Relaxed structures: Pm-3m TmMg(100) on Fm-3m LuS(100)

1 cell of TmMg(100) on 1 of LuS(100), with [001] along [011]; the film is strained by +1.1% and +1.1% in the plane and −1.2% along its normal. The learned potential PET-MAD placed the film on the substrate, for up to three pairs of terminations. DFT then relaxed up to 6 Å on each side of the interface, with the rest of the substrate held and the rest of the film rigid, and the same atoms of each slab alone.

The interface (5 Lu, 4 Mg, 5 S and 4 Tm atoms), relaxed in r2SCAN+rVV10:
18
Lattice="3.7756 0 0 0 3.7756 0 0 0 40.32" pbc="T T F"
S 1.89 1.886 6.704
Lu 0.002 3.773 7.024
Lu 1.888 1.888 9.527
S 0 0.001 9.588
Lu 0 0 12.223
S 1.888 1.888 12.223
Lu 1.886 1.887 14.879
S 3.774 3.775 14.906
S 1.886 1.887 17.477
Lu 3.773 3.775 17.592
Tm 1.885 1.887 20.125
Mg 3.772 3.775 21.888
Tm 1.885 1.887 23.763
Mg 3.772 3.775 25.588
Tm 1.884 1.887 27.434
Mg 3.774 3.774 29.317
Tm 1.882 1.887 31.241
Mg 3.772 3.775 33.208

The strained slab of Pm-3m TmMg(100) alone (4 Mg and 4 Tm atoms), relaxed in r2SCAN+rVV10:
8
Lattice="3.7756 0 0 0 3.7756 0 0 0 26.88" pbc="T T F"
Tm 1.881 1.882 6.992
Mg 3.769 3.77 8.756
Tm 1.881 1.882 10.611
Mg 3.769 3.769 12.469
Tm 1.882 1.882 14.315
Mg 3.771 3.769 16.199
Tm 1.88 1.882 18.123
Mg 3.769 3.769 20.09

The interface (5 Lu, 4 Mg, 5 S and 4 Tm atoms), relaxed in r2SCAN+rVV10:
18
Lattice="3.7756 0 0 0 3.7756 0 0 0 40.32" pbc="T T F"
S 1.89 1.886 6.925
Lu 0.002 3.773 7.245
Lu 1.888 1.888 9.748
S 0 0.001 9.809
Lu 0 0 12.444
S 1.888 1.888 12.444
Lu 1.888 1.884 15.033
S 0 3.772 15.227
S 1.888 1.882 17.669
Lu 0 3.77 18.141
Mg 1.889 1.88 20.245
Tm 0.001 3.768 22.028
Mg 1.889 1.879 23.853
Tm 0.001 3.766 25.664
Mg 1.889 1.879 27.51
Tm 3.771 3.768 29.431
Mg 1.888 1.882 31.338
Tm 3.774 3.769 33.188

The strained slab of Pm-3m TmMg(100) alone (4 Mg and 4 Tm atoms), relaxed in r2SCAN+rVV10:
8
Lattice="3.7756 0 0 0 3.7756 0 0 0 26.88" pbc="T T F"
Mg 1.89 1.864 6.911
Tm 0.002 3.752 8.865
Mg 1.89 1.864 10.742
Tm 0.002 3.752 12.565
Mg 1.89 1.864 14.411
Tm 3.772 3.754 16.332
Mg 1.889 1.868 18.239
Tm 3.775 3.754 20.089
